Relaxed structures from a DFT study of these cases:
- RuO4 adsorbed on a full inhibitor layer of benzotriazole (bound by benzotriazole + OH* → C6H4N3* + H2O; 2.1 per nm²) on amorphous SiO2 with 4.1 OH per nm²
- the reaction [C6H4N3]* + RuO4 → [C6H4N3]O2RuO2* at a full inhibitor layer of benzotriazole (bound by benzotriazole + OH* → C6H4N3* + H2O; 2.1 per nm²) on amorphous SiO2 with 4.1 OH per nm²
- the reaction O-H* + RuO4 → O-RuO3(OH)* at a full inhibitor layer of benzotriazole (bound by benzotriazole + OH* → C6H4N3* + H2O; 2.1 per nm²) on amorphous SiO2 with 4.1 OH per nm²
- RuO4 adsorbed on a full inhibitor layer of benzotriazole (bound by benzotriazole + OH* → C6H4N3* + H2O; 2.1 per nm²), less one molecule per cell, on amorphous SiO2 with 4.1 OH per nm²
- the reaction [C6H4N3]* + RuO4 → [C6H4N3]O2RuO2* at a full inhibitor layer of benzotriazole (bound by benzotriazole + OH* → C6H4N3* + H2O; 2.1 per nm²), less one molecule per cell, on amorphous SiO2 with 4.1 OH per nm²
- the reaction O-H* + RuO4 → O-RuO3(OH)* at a full inhibitor layer of benzotriazole (bound by benzotriazole + OH* → C6H4N3* + H2O; 2.1 per nm²), less one molecule per cell, on amorphous SiO2 with 4.1 OH per nm²

They can include metastable forms and reference structures, such as a clean host or a free molecule. Learned potentials proposed many of the starting structures, and made any amorphous part.

A slab (C18H21N9O61RuSi29), relaxed in r2SCAN+rVV10 with the first 34 atoms held:
139
Lattice="12.0481 0 0 -0.1842 12.0409 0 0 0 30" pbc="T T F"
H 6.495 8.504 6
H 1.397 2.37 6.221
H 5.891 4.253 6.189
H 11.44 11.547 6.235
O 0.269 11.591 6.618
O 0.771 2.226 6.933
O 8.161 3.645 7.092
H 10.633 4.226 7.212
Si 6.606 3.958 7.436
Si 6.571 8.685 7.449
Si 0.771 0.764 7.654
O 7.192 10.182 7.744
H 2.94 4.14 7.884
Si 9.444 3.98 8.027
O 5.941 2.668 8.148
O 7.549 7.546 8.092
O 5.076 8.57 8.086
O 2.237 0.405 8.21
O 6.488 5.182 8.481
O 9.145 0.083 8.704
O 11.695 0.874 8.784
O 9.067 5.368 8.81
O 3.884 10.753 8.875
O 9.703 2.679 8.951
Si 7.654 6.183 8.968
Si 7.948 10.878 9.001
Si 3.326 0.06 9.346
Si 10.2 1.178 9.301
Si 4.285 9.267 9.312
O 8.806 9.659 9.647
O 2.968 8.441 9.835
O 6.863 11.426 10.101
O 5.329 9.28 10.562
O 2.308 11.819 10.685
Si 3.007 4.304 9.334
O 2.99 5.898 9.485
O 4.469 1.167 9.658
Si 5.36 2.517 9.667
O 4.38 3.751 9.984
O 1.796 3.612 10.161
O 7.298 6.461 10.516
Si 2.842 7.031 10.596
O 6.523 2.619 10.808
O 10.344 1.102 10.902
Si 9.21 9.475 11.206
O 1.412 6.81 11.339
O 10.703 9.996 11.446
O 11.73 3.291 11.561
O 4.135 7.039 11.592
Si 1.3 3.329 11.68
O 9.016 7.96 11.72
Si 7.116 11.474 11.713
O 9.034 3.182 11.758
Si 10.449 2.377 11.904
Si 7.664 7.095 11.945
Si 4.97 8.408 11.921
Si 7.604 2.435 12.006
Si 2.01 0.311 12.133
O 7.948 0.858 12.068
O 8.201 10.36 12.087
O 1.975 1.942 12.207
O 0.319 11.838 12.308
O 6.411 7.972 12.524
O 1.691 4.586 12.663
Si 11.442 10.61 12.741
O 5.886 11.26 12.74
Si 1.181 6.126 12.802
O 3.973 9.257 12.867
O 7.985 5.953 13.036
O 0.292 9.372 13.266
O 2.763 11.642 13.252
O 10.704 1.834 13.395
O 11.705 6.13 13.418
O 7.136 2.785 13.516
O 1.929 7.197 13.784
O 10.362 11.228 13.806
Si 3.372 10.307 13.947
Si 1.158 8.531 14.345
Si 10.257 0.673 14.404
Si 5.982 11.271 14.397
Si 8.392 5.968 14.595
O 9.63 6.995 14.835
O 6.21 0.766 14.872
O 8.783 1.029 14.901
Si 7.379 1.872 14.865
Si 11.2 6.675 14.869
O 2.273 9.552 14.884
O 4.565 10.716 14.935
O 7.235 10.465 14.971
O 8.813 4.553 15.16
H 7.215 9.529 15.248
N 0.652 0.863 15.449
O 0.03 7.947 15.37
N 5.901 5.84 15.546
N 6.977 6.625 15.462
H 8.206 3.989 15.715
N 11.4 0.762 15.767
H 5.425 3.814 15.955
N 6.858 7.835 16.011
H 3.401 0.689 16.148
N 0.658 4.802 16.074
N 11.53 5.439 16.098
O 7.262 2.821 16.154
C 5.001 6.59 16.212
H 3.198 5.379 16.306
C 5.609 7.835 16.522
C 1.275 0.512 16.586
C 3.677 6.306 16.587
O 4.887 3.422 16.674
C 2.648 0.431 16.883
N 11.118 0.354 17.001
N 10.828 5.355 17.226
C 0.726 4.235 17.293
C 3.023 7.276 17.304
C 4.923 8.815 17.261
H 2.655 3.222 17.36
H 5.383 9.766 17.495
C 0.287 0.187 17.557
H 1.998 7.107 17.614
C 3.641 8.508 17.645
O 6.423 0.912 17.711
Ru 6.065 2.553 17.857
C 1.746 3.474 17.89
C 11.594 4.576 18.009
C 2.797 12.034 18.145
H 3.065 9.236 18.203
H 3.844 11.941 18.414
O 7.227 3.46 18.662
C 0.465 11.79 18.841
O 4.756 2.522 18.945
C 1.813 11.693 19.107
C 1.54 3.081 19.197
C 11.386 4.132 19.325
H 11.761 11.537 19.578
H 2.311 2.51 19.696
C 0.351 3.388 19.895
H 10.476 4.375 19.858
H 2.14 11.354 20.083
H 0.239 3.031 20.912

A slab (C18H21N9O61RuSi29), relaxed in r2SCAN+rVV10 with the first 34 atoms held:
139
Lattice="12.0481 0 0 -0.1842 12.0409 0 0 0 30" pbc="T T F"
H 6.495 8.504 6
H 1.397 2.37 6.221
H 5.891 4.253 6.189
H 11.44 11.547 6.235
O 0.269 11.591 6.618
O 0.771 2.226 6.933
O 8.161 3.645 7.092
H 10.633 4.226 7.212
Si 6.606 3.958 7.436
Si 6.571 8.685 7.449
Si 0.771 0.764 7.654
O 7.192 10.182 7.744
H 2.94 4.14 7.884
Si 9.444 3.98 8.027
O 5.941 2.668 8.148
O 7.549 7.546 8.092
O 5.076 8.57 8.086
O 2.237 0.405 8.21
O 6.488 5.182 8.481
O 9.145 0.083 8.704
O 11.695 0.874 8.784
O 9.067 5.368 8.81
O 3.884 10.753 8.875
O 9.703 2.679 8.951
Si 7.654 6.183 8.968
Si 7.948 10.878 9.001
Si 3.326 0.06 9.346
Si 10.2 1.178 9.301
Si 4.285 9.267 9.312
O 8.806 9.659 9.647
O 2.968 8.441 9.835
O 6.863 11.426 10.101
O 5.329 9.28 10.562
O 2.308 11.819 10.685
Si 3.011 4.297 9.333
O 2.996 5.892 9.484
O 4.467 1.165 9.656
Si 5.366 2.512 9.674
O 4.383 3.748 9.986
O 1.796 3.601 10.152
O 7.298 6.465 10.515
Si 2.845 7.028 10.59
O 6.505 2.592 10.841
O 10.352 1.12 10.899
Si 9.21 9.478 11.209
O 1.412 6.799 11.33
O 10.693 10.012 11.485
O 11.715 3.326 11.55
O 4.133 7.039 11.592
Si 1.287 3.327 11.669
O 9.03 7.957 11.715
Si 7.114 11.47 11.716
O 9 3.185 11.766
Si 10.431 2.404 11.893
Si 7.669 7.106 11.938
Si 4.975 8.405 11.916
Si 7.589 2.406 12.046
Si 2.001 0.303 12.129
O 7.975 0.839 12.072
O 8.182 10.339 12.087
O 1.941 1.932 12.203
O 0.327 11.812 12.369
O 6.415 7.975 12.513
O 1.731 4.572 12.65
O 5.885 11.271 12.748
Si 1.216 6.111 12.794
Si 11.419 10.601 12.802
O 3.989 9.265 12.86
O 7.985 5.965 13.026
O 0.243 9.342 13.331
O 2.763 11.652 13.252
O 10.701 1.852 13.366
O 11.769 6.058 13.466
O 7.11 2.704 13.563
O 1.959 7.197 13.762
Si 3.386 10.317 13.93
O 10.354 11.25 13.86
Si 10.355 0.721 14.442
Si 1.168 8.505 14.362
Si 6.02 11.211 14.404
Si 8.517 5.785 14.522
O 8.94 4.279 14.796
Si 11.312 6.567 14.949
O 9.724 6.805 14.914
O 2.295 9.538 14.862
O 7.179 10.241 14.927
O 4.556 10.748 14.936
O 6.405 0.642 14.973
O 8.919 1.112 15.032
Si 7.453 1.869 14.954
H 7.079 9.274 15.012
O 0.108 7.862 15.42
N 0.507 1.928 15.497
N 11.709 0.882 15.593
H 9.564 4.202 15.593
N 7.188 6.266 15.614
N 6.715 7.508 15.708
H 2.981 3.179 15.847
C 1.572 1.542 16.19
N 11.644 5.351 16.211
C 2.83 2.225 16.341
O 7.18 2.689 16.298
H 7.043 3.663 16.305
N -0.033 11.874 16.291
N 6.606 5.369 16.411
N 10.718 4.48 16.64
C 5.745 7.42 16.641
C 1.341 0.249 16.694
H 2.565 10.723 16.68
H 4.943 9.428 16.837
N 0.748 5.326 16.875
C 3.8 1.636 17.054
C 5.676 6.071 17.082
H 4.779 2.089 17.156
C 4.892 8.403 17.174
C 2.23 11.505 17.365
C 11.303 3.834 17.653
H 4.326 11.784 17.737
C 3.593 0.341 17.778
C 0.563 4.372 17.806
C 4.759 5.667 18.067
C 3.996 7.989 18.127
H 9.828 2.387 18.325
H 4.722 4.639 18.406
C 10.82 2.798 18.469
O 1.779 10.774 18.53
C 3.933 6.641 18.569
H 3.311 8.706 18.564
C 1.418 3.892 18.815
H 2.418 4.282 18.935
O 3.409 0.683 19.195
H 3.207 6.391 19.333
C 11.674 2.348 19.443
C 0.927 2.895 19.617
H 11.366 1.548 20.103
Ru 2.325 11.427 20.188
H 1.548 2.493 20.406
O 3.44 10.389 20.885
O 1.199 0.067 20.994

A slab (C18H21N9O61RuSi29), relaxed in r2SCAN+rVV10 with the first 34 atoms held:
139
Lattice="12.0481 0 0 -0.1842 12.0409 0 0 0 30" pbc="T T F"
H 6.495 8.504 6
H 1.397 2.37 6.221
H 5.891 4.253 6.189
H 11.44 11.547 6.235
O 0.269 11.591 6.618
O 0.771 2.226 6.933
O 8.161 3.645 7.092
H 10.633 4.226 7.212
Si 6.606 3.958 7.436
Si 6.571 8.685 7.449
Si 0.771 0.764 7.654
O 7.192 10.182 7.744
H 2.94 4.14 7.884
Si 9.444 3.98 8.027
O 5.941 2.668 8.148
O 7.549 7.546 8.092
O 5.076 8.57 8.086
O 2.237 0.405 8.21
O 6.488 5.182 8.481
O 9.145 0.083 8.704
O 11.695 0.874 8.784
O 9.067 5.368 8.81
O 3.884 10.753 8.875
O 9.703 2.679 8.951
Si 7.654 6.183 8.968
Si 7.948 10.878 9.001
Si 3.326 0.06 9.346
Si 10.2 1.178 9.301
Si 4.285 9.267 9.312
O 8.806 9.659 9.647
O 2.968 8.441 9.835
O 6.863 11.426 10.101
O 5.329 9.28 10.562
O 2.308 11.819 10.685
Si 3.007 4.297 9.333
O 2.991 5.893 9.477
O 4.466 1.166 9.655
Si 5.363 2.513 9.672
O 4.38 3.749 9.984
O 1.794 3.602 10.156
O 7.298 6.47 10.515
Si 2.849 7.026 10.586
O 6.509 2.599 10.829
O 10.349 1.119 10.901
Si 9.218 9.477 11.206
O 1.418 6.802 11.331
O 10.708 10.001 11.47
O 11.719 3.317 11.561
O 4.141 7.031 11.582
Si 1.292 3.325 11.675
O 9.026 7.96 11.719
Si 7.118 11.467 11.714
O 9.001 3.182 11.771
Si 10.431 2.4 11.9
Si 7.664 7.111 11.94
Si 4.968 8.405 11.915
Si 7.582 2.412 12.04
Si 2.012 0.302 12.136
O 7.959 0.842 12.076
O 8.201 10.35 12.083
O 1.953 1.931 12.204
O 0.335 11.813 12.371
O 6.41 7.981 12.518
O 1.733 4.575 12.652
O 5.891 11.237 12.74
Si 1.223 6.116 12.795
O 3.955 9.251 12.846
Si 11.421 10.603 12.789
O 7.978 5.967 13.028
O 0.244 9.351 13.336
O 2.776 11.647 13.258
O 10.697 1.851 13.378
O 7.082 2.72 13.547
O 11.771 6.069 13.456
O 1.96 7.205 13.767
O 10.336 11.248 13.827
Si 3.383 10.302 13.936
Si 10.306 0.71 14.427
Si 1.168 8.513 14.367
Si 6.027 11.198 14.396
Si 8.519 5.782 14.519
O 8.936 4.274 14.79
O 6.344 0.649 14.937
Si 7.403 1.868 14.932
Si 11.316 6.57 14.941
O 9.729 6.8 14.907
O 2.284 9.552 14.887
O 7.223 10.283 14.936
O 4.586 10.675 14.926
O 8.858 1.092 14.988
H 7.147 9.317 15.053
O 0.104 7.867 15.421
N 0.545 1.74 15.516
N 11.591 0.839 15.648
H 9.577 4.186 15.571
N 7.216 6.276 15.636
N 6.835 7.54 15.819
H 3.116 2.743 16.14
N 11.666 5.347 16.189
C 1.498 1.269 16.312
O 7.14 2.68 16.28
H 7.02 3.655 16.298
N 6.638 5.381 16.436
C 2.83 1.773 16.531
N 11.687 11.85 16.468
N 10.767 4.438 16.6
C 5.938 7.469 16.822
C 1.044 0.074 16.9
N 0.768 5.351 16.858
H 3.612 10.934 16.925
C 3.697 0.99 17.187
C 5.81 6.106 17.206
H 5.351 9.522 17.23
H 4.727 1.294 17.338
C 5.226 8.48 17.492
C 11.37 3.8 17.609
C 3.171 11.638 17.639
H 1.507 10.255 17.749
C 0.611 4.378 17.774
C 1.694 11.33 17.834
H 9.939 2.302 18.273
C 4.957 5.712 18.251
C 10.916 2.746 18.421
H 4.879 4.672 18.543
C 4.399 8.077 18.51
C 1.477 3.923 18.784
H 2.458 4.359 18.914
C 4.261 6.712 18.881
O 3.831 11.347 18.897
H 3.848 8.82 19.072
O 1.353 11.715 19.204
C 11.782 2.319 19.394
C 1.018 2.905 19.578
H 3.597 6.471 19.702
H 11.494 1.502 20.042
H 1.652 2.521 20.367
Ru 2.762 11.533 20.413
O 3.272 0.963 21.159
O 2.625 10.055 21.195

A slab (C18H21N9O57Si29), relaxed in r2SCAN+rVV10 with the first 34 atoms held:
134
Lattice="12.0481 0 0 -0.1842 12.0409 0 0 0 27.5" pbc="T T F"
H 6.495 8.504 6
H 1.397 2.37 6.221
H 5.891 4.253 6.189
H 11.44 11.547 6.235
O 0.269 11.591 6.618
O 0.771 2.226 6.933
O 8.161 3.645 7.092
H 10.633 4.226 7.212
Si 6.606 3.958 7.436
Si 6.571 8.685 7.449
Si 0.771 0.764 7.654
O 7.192 10.182 7.743
H 2.94 4.14 7.884
Si 9.444 3.98 8.027
O 5.941 2.668 8.148
O 7.549 7.546 8.092
O 5.076 8.57 8.086
O 2.237 0.405 8.21
O 6.488 5.182 8.481
O 9.145 0.083 8.704
O 11.695 0.874 8.784
O 9.067 5.368 8.81
O 3.884 10.753 8.875
O 9.703 2.679 8.951
Si 7.654 6.183 8.968
Si 7.948 10.878 9
Si 3.326 0.06 9.347
Si 10.2 1.178 9.301
Si 4.285 9.267 9.312
O 8.806 9.659 9.647
O 2.968 8.441 9.835
O 6.863 11.426 10.101
O 5.329 9.28 10.562
O 2.308 11.819 10.685
Si 3.008 4.299 9.332
O 2.998 5.895 9.481
O 4.467 1.165 9.654
Si 5.362 2.512 9.673
O 4.38 3.748 9.985
O 1.792 3.607 10.152
O 7.306 6.461 10.519
Si 2.849 7.028 10.589
O 6.502 2.595 10.838
O 10.352 1.121 10.899
Si 9.219 9.478 11.206
O 1.415 6.8 11.329
O 10.709 9.999 11.474
O 11.717 3.327 11.556
O 4.136 7.039 11.591
Si 1.29 3.326 11.671
O 9.03 7.961 11.717
Si 7.12 11.47 11.713
O 8.996 3.192 11.752
Si 10.426 2.411 11.886
Si 7.67 7.111 11.941
Si 4.969 8.411 11.92
Si 7.587 2.412 12.04
Si 2.01 0.301 12.135
O 7.97 0.844 12.073
O 8.2 10.35 12.083
O 1.948 1.93 12.192
O 0.336 11.801 12.375
O 6.414 7.978 12.512
O 1.736 4.573 12.65
O 5.891 11.254 12.74
Si 1.225 6.114 12.793
Si 11.421 10.594 12.796
O 3.975 9.262 12.864
O 8 5.983 13.044
O 2.776 11.65 13.254
O 10.673 1.862 13.363
O 0.222 9.335 13.361
O 11.776 6.061 13.465
O 7.112 2.718 13.557
O 1.964 7.203 13.762
O 10.335 11.25 13.829
Si 3.384 10.315 13.949
Si 10.324 0.716 14.417
Si 1.175 8.507 14.377
Si 6.024 11.205 14.397
Si 8.534 5.788 14.535
O 8.941 4.276 14.806
O 6.387 0.647 14.945
Si 7.437 1.869 14.944
O 2.287 9.549 14.882
O 7.202 10.255 14.923
O 4.577 10.716 14.933
O 8.899 1.102 15.03
Si 11.34 6.55 14.957
O 9.751 6.786 14.951
H 7.092 9.29 15.006
N 0.635 1.708 15.309
O 0.133 7.84 15.445
N 11.68 0.855 15.569
H 9.584 4.181 15.581
N 7.204 6.269 15.63
H 3.302 2.59 15.673
N 6.687 7.495 15.691
C 1.627 1.271 16.102
C 2.946 1.741 16.244
N 11.701 5.296 16.18
O 7.159 2.678 16.293
H 7.054 3.655 16.315
N 6.653 5.371 16.445
N 11.754 11.932 16.459
N 10.793 4.402 16.601
C 5.712 7.392 16.619
H 4.8 9.365 16.75
C 1.16 0.139 16.827
N 0.838 5.227 16.782
C 3.757 1.056 17.114
C 5.694 6.052 17.093
C 4.804 8.347 17.112
H 4.793 1.358 17.223
C 11.427 3.695 17.545
C 0.696 4.217 17.661
C 1.816 11.507 17.733
C 3.101 11.979 17.854
C 4.782 5.63 18.073
C 3.908 7.909 18.055
H 9.979 2.218 18.213
C 10.978 2.619 18.329
H 1.461 10.646 18.285
H 4.792 4.609 18.433
H 3.178 8.605 18.449
C 3.899 6.573 18.534
H 3.792 11.478 18.523
C 1.602 3.668 18.587
H 2.612 4.041 18.666
C 11.88 2.108 19.226
H 3.164 6.301 19.283
C 1.148 2.627 19.356
H 11.592 1.269 19.848
H 1.816 2.165 20.072

A slab (C12H18N6O62RuSi29), relaxed in r2SCAN+rVV10 with the first 34 atoms held:
128
Lattice="12.0481 0 0 -0.1842 12.0409 0 0 0 27.5" pbc="T T F"
H 6.495 8.504 6
H 1.397 2.37 6.221
H 5.891 4.253 6.189
H 11.44 11.547 6.235
O 0.269 11.591 6.618
O 0.771 2.226 6.933
O 8.161 3.645 7.092
H 10.633 4.226 7.212
Si 6.606 3.958 7.436
Si 6.571 8.685 7.449
Si 0.771 0.764 7.654
O 7.192 10.182 7.743
H 2.94 4.14 7.884
Si 9.444 3.98 8.027
O 5.941 2.668 8.148
O 7.549 7.546 8.092
O 5.076 8.57 8.086
O 2.237 0.405 8.21
O 6.488 5.182 8.481
O 9.145 0.083 8.704
O 11.695 0.874 8.784
O 9.067 5.368 8.81
O 3.884 10.753 8.875
O 9.703 2.679 8.951
Si 7.654 6.183 8.968
Si 7.948 10.878 9
Si 3.326 0.06 9.347
Si 10.2 1.178 9.301
Si 4.285 9.267 9.312
O 8.806 9.659 9.647
O 2.968 8.441 9.835
O 6.863 11.426 10.101
O 5.329 9.28 10.562
O 2.308 11.819 10.685
Si 3.011 4.303 9.33
O 3.012 5.897 9.469
O 4.466 1.165 9.655
Si 5.354 2.514 9.659
O 4.38 3.748 9.986
O 1.8 3.606 10.153
O 7.311 6.446 10.524
Si 2.85 7.026 10.582
O 6.52 2.602 10.791
O 10.347 1.115 10.901
Si 9.208 9.48 11.212
O 1.409 6.796 11.296
O 11.72 3.316 11.539
O 10.689 10.018 11.488
O 4.136 7.035 11.585
O 9.011 3.2 11.731
Si 1.292 3.333 11.669
O 9.025 7.961 11.713
Si 7.111 11.477 11.716
Si 10.434 2.409 11.88
Si 4.977 8.399 11.919
Si 7.596 2.429 11.984
Si 7.683 7.087 11.951
Si 2.003 0.297 12.134
O 7.962 0.857 12.066
O 8.174 10.343 12.089
O 1.936 1.932 12.21
O 0.327 11.808 12.37
O 6.416 7.951 12.523
O 1.701 4.586 12.649
Si 1.179 6.134 12.768
Si 11.407 10.61 12.812
O 5.884 11.294 12.756
O 3.998 9.259 12.87
O 8.034 5.962 13.054
O 2.772 11.641 13.245
O 10.669 1.885 13.376
O 11.722 6.137 13.387
O 0.186 9.348 13.386
O 7.087 2.778 13.482
O 1.942 7.213 13.731
O 10.306 11.291 13.813
Si 3.368 10.3 13.943
Si 10.239 0.732 14.404
Si 1.144 8.497 14.38
Si 5.965 11.28 14.413
Si 8.554 5.891 14.576
Si 7.349 1.901 14.845
O 6.227 0.76 14.931
O 8.777 1.117 14.938
Si 11.323 6.508 14.949
O 9.748 6.928 14.876
O 2.272 9.535 14.868
O 4.547 10.725 14.943
O 9.077 4.44 14.996
O 7.201 10.443 14.995
H 7.18 9.485 15.153
O 0.135 7.809 15.456
H 8.56 3.874 15.61
N 7.14 6.35 15.572
N 11.423 0.919 15.711
N 6.19 5.428 15.777
N 0.351 0.02 15.881
H 11.271 4.449 15.861
N 6.822 7.591 15.936
H 6.683 3.705 16.003
O 11.696 5.313 15.96
O 7.263 2.909 16.109
N 11.593 2.101 16.313
C 5.171 6.114 16.324
O 9.962 9.843 16.25
C 5.577 7.471 16.447
H 3.571 4.663 16.595
C 1.227 0.656 16.678
C 3.892 5.689 16.721
C 0.723 1.96 16.949
C 4.734 8.428 17.039
H 2.659 11.278 16.98
C 2.463 0.227 17.195
H 5.055 9.453 17.164
C 3.067 6.65 17.254
C 3.491 7.995 17.429
H 2.058 6.383 17.546
C 1.443 2.867 17.749
Ru 10.507 9.259 17.728
O 10.299 7.588 17.8
H 2.795 8.698 17.872
O 0.084 9.653 17.938
C 3.155 1.13 17.961
H 1.058 3.858 17.953
C 2.65 2.43 18.237
H 4.12 0.854 18.37
H 3.244 3.093 18.854
O 9.605 9.973 18.958

A slab (C12H18N6O62RuSi29), relaxed in r2SCAN+rVV10 with the first 34 atoms held:
128
Lattice="12.0481 0 0 -0.1842 12.0409 0 0 0 27.5" pbc="T T F"
H 6.495 8.504 6
H 1.397 2.37 6.221
H 5.891 4.253 6.189
H 11.44 11.547 6.235
O 0.269 11.591 6.618
O 0.771 2.226 6.933
O 8.161 3.645 7.092
H 10.633 4.226 7.212
Si 6.606 3.958 7.436
Si 6.571 8.685 7.449
Si 0.771 0.764 7.654
O 7.192 10.182 7.743
H 2.94 4.14 7.884
Si 9.444 3.98 8.027
O 5.941 2.668 8.148
O 7.549 7.546 8.092
O 5.076 8.57 8.086
O 2.237 0.405 8.21
O 6.488 5.182 8.481
O 9.145 0.083 8.704
O 11.695 0.874 8.784
O 9.067 5.368 8.81
O 3.884 10.753 8.875
O 9.703 2.679 8.951
Si 7.654 6.183 8.968
Si 7.948 10.878 9
Si 3.326 0.06 9.347
Si 10.2 1.178 9.301
Si 4.285 9.267 9.312
O 8.806 9.659 9.647
O 2.968 8.441 9.835
O 6.863 11.426 10.101
O 5.329 9.28 10.562
O 2.308 11.819 10.685
Si 3.01 4.303 9.331
O 3.006 5.897 9.472
O 4.465 1.165 9.655
Si 5.354 2.514 9.66
O 4.38 3.75 9.985
O 1.8 3.604 10.154
O 7.311 6.447 10.524
Si 2.847 7.027 10.586
O 6.518 2.602 10.794
O 10.347 1.115 10.901
Si 9.21 9.48 11.212
O 1.408 6.798 11.303
O 11.718 3.319 11.537
O 10.691 10.017 11.49
O 4.135 7.036 11.587
O 9.009 3.2 11.733
Si 1.29 3.334 11.669
O 9.026 7.961 11.712
Si 7.112 11.476 11.716
Si 10.433 2.411 11.877
Si 7.683 7.089 11.95
Si 4.977 8.399 11.919
Si 7.595 2.428 11.987
Si 2.003 0.298 12.134
O 7.963 0.856 12.064
O 8.179 10.345 12.09
O 1.932 1.932 12.211
O 0.328 11.805 12.368
O 6.416 7.952 12.521
O 1.698 4.586 12.651
Si 1.178 6.134 12.775
Si 11.414 10.603 12.812
O 5.888 11.292 12.76
O 3.998 9.26 12.869
O 8.035 5.963 13.052
O 2.774 11.643 13.244
O 10.671 1.882 13.371
O 11.722 6.134 13.398
O 0.193 9.341 13.382
O 7.09 2.77 13.488
O 1.946 7.21 13.737
O 10.323 11.283 13.828
Si 3.367 10.301 13.942
Si 10.246 0.729 14.399
Si 1.147 8.494 14.385
Si 5.969 11.271 14.417
Si 8.549 5.893 14.576
Si 7.357 1.889 14.848
O 6.234 0.75 14.939
O 8.783 1.099 14.932
O 9.737 6.936 14.883
O 2.272 9.539 14.868
O 4.545 10.726 14.944
O 9.081 4.445 14.996
Si 11.315 6.521 14.954
O 7.197 10.421 14.997
H 7.158 9.464 15.164
O 0.137 7.81 15.458
H 8.565 3.865 15.6
N 7.122 6.33 15.564
N 11.422 0.939 15.711
N 6.209 5.378 15.796
N 0.391 0.08 15.856
H 11.214 4.482 15.888
N 6.754 7.567 15.893
H 6.713 3.699 16.014
O 11.662 5.333 15.987
O 7.288 2.895 16.114
C 5.164 6.036 16.326
N 11.525 2.096 16.367
C 5.514 7.411 16.408
O 10.129 9.826 16.38
H 3.629 4.525 16.642
C 1.224 0.721 16.695
C 3.905 5.568 16.738
C 0.651 1.984 17.017
C 4.629 8.348 16.97
H 2.716 11.406 16.967
H 4.897 9.391 17.055
C 2.467 0.325 17.22
C 3.042 6.507 17.245
C 3.407 7.874 17.377
H 2.045 6.207 17.545
H 2.68 8.56 17.794
O 0.465 9.722 17.787
C 1.307 2.883 17.876
Ru 10.861 10.043 17.877
C 3.096 1.22 18.049
H 0.869 3.841 18.121
C 2.521 2.479 18.376
O 10.614 11.623 18.407
H 4.061 0.969 18.471
H 3.067 3.138 19.041
O 10.162 8.984 18.984

A slab (C12H18N6O62RuSi29), relaxed in r2SCAN+rVV10 with the first 34 atoms held:
128
Lattice="12.0481 0 0 -0.1842 12.0409 0 0 0 27.5" pbc="T T F"
H 6.495 8.504 6
H 1.397 2.37 6.221
H 5.891 4.253 6.189
H 11.44 11.547 6.235
O 0.269 11.591 6.618
O 0.771 2.226 6.933
O 8.161 3.645 7.092
H 10.633 4.226 7.212
Si 6.606 3.958 7.436
Si 6.571 8.685 7.449
Si 0.771 0.764 7.654
O 7.192 10.182 7.743
H 2.94 4.14 7.884
Si 9.444 3.98 8.027
O 5.941 2.668 8.148
O 7.549 7.546 8.092
O 5.076 8.57 8.086
O 2.237 0.405 8.21
O 6.488 5.182 8.481
O 9.145 0.083 8.704
O 11.695 0.874 8.784
O 9.067 5.368 8.81
O 3.884 10.753 8.875
O 9.703 2.679 8.951
Si 7.654 6.183 8.968
Si 7.948 10.878 9
Si 3.326 0.06 9.347
Si 10.2 1.178 9.301
Si 4.285 9.267 9.312
O 8.806 9.659 9.647
O 2.968 8.441 9.835
O 6.863 11.426 10.101
O 5.329 9.28 10.562
O 2.308 11.819 10.685
Si 3.011 4.303 9.33
O 3.01 5.898 9.471
O 4.466 1.165 9.655
Si 5.355 2.514 9.66
O 4.38 3.748 9.986
O 1.799 3.607 10.153
O 7.313 6.445 10.526
Si 2.848 7.027 10.584
O 6.519 2.602 10.794
O 10.348 1.114 10.901
Si 9.208 9.479 11.212
O 1.408 6.797 11.299
O 11.718 3.316 11.54
O 10.689 10.016 11.484
O 4.134 7.037 11.588
O 9.011 3.198 11.735
Si 1.289 3.335 11.669
O 9.025 7.961 11.714
Si 7.111 11.477 11.716
Si 10.434 2.406 11.882
Si 4.977 8.4 11.92
Si 7.596 2.427 11.988
Si 7.683 7.087 11.952
Si 2.002 0.3 12.132
O 7.964 0.856 12.064
O 8.174 10.343 12.089
O 1.934 1.934 12.209
O 0.326 11.808 12.363
O 6.416 7.951 12.521
O 1.695 4.587 12.65
Si 1.176 6.136 12.771
Si 11.413 10.605 12.805
O 5.883 11.298 12.756
O 3.998 9.262 12.869
O 8.034 5.965 13.06
O 2.771 11.645 13.244
O 10.673 1.877 13.376
O 11.72 6.143 13.393
O 0.197 9.345 13.373
O 7.092 2.771 13.489
O 1.944 7.21 13.736
O 10.317 11.279 13.816
Si 3.366 10.304 13.941
Si 10.246 0.721 14.403
Si 1.148 8.499 14.377
Si 5.966 11.277 14.413
Si 8.553 5.894 14.582
Si 7.359 1.891 14.85
O 6.233 0.755 14.938
O 8.783 1.097 14.933
O 9.742 6.937 14.885
O 2.272 9.54 14.866
O 4.544 10.732 14.943
O 9.087 4.446 14.999
Si 11.318 6.519 14.953
O 7.194 10.424 14.988
H 7.154 9.467 15.147
O 0.133 7.82 15.453
H 8.574 3.866 15.605
N 7.132 6.332 15.578
N 11.422 0.914 15.716
N 6.216 5.382 15.808
N 0.379 0.043 15.863
H 11.244 4.472 15.878
N 6.767 7.57 15.906
H 6.718 3.7 16.019
O 11.689 5.326 15.969
O 7.293 2.896 16.116
C 5.171 6.044 16.335
N 11.543 2.076 16.365
C 5.525 7.419 16.417
O 10.041 9.935 16.352
H 3.631 4.537 16.649
C 1.223 0.677 16.697
C 3.909 5.579 16.742
C 0.669 1.951 17.013
C 4.638 8.358 16.971
H 2.701 11.345 16.97
H 4.907 9.402 17.056
C 2.467 0.272 17.215
C 3.044 6.522 17.24
C 3.412 7.888 17.369
H 2.044 6.225 17.535
H 2.685 8.579 17.778
Ru 10.687 9.332 17.782
C 1.344 2.85 17.858
O 10.428 7.67 17.879
O 0.289 9.669 17.852
C 3.113 1.167 18.03
H 0.921 3.817 18.096
C 2.558 2.436 18.349
H 4.08 0.908 18.445
H 3.119 3.095 19.002
O 9.92 10.083 19.079
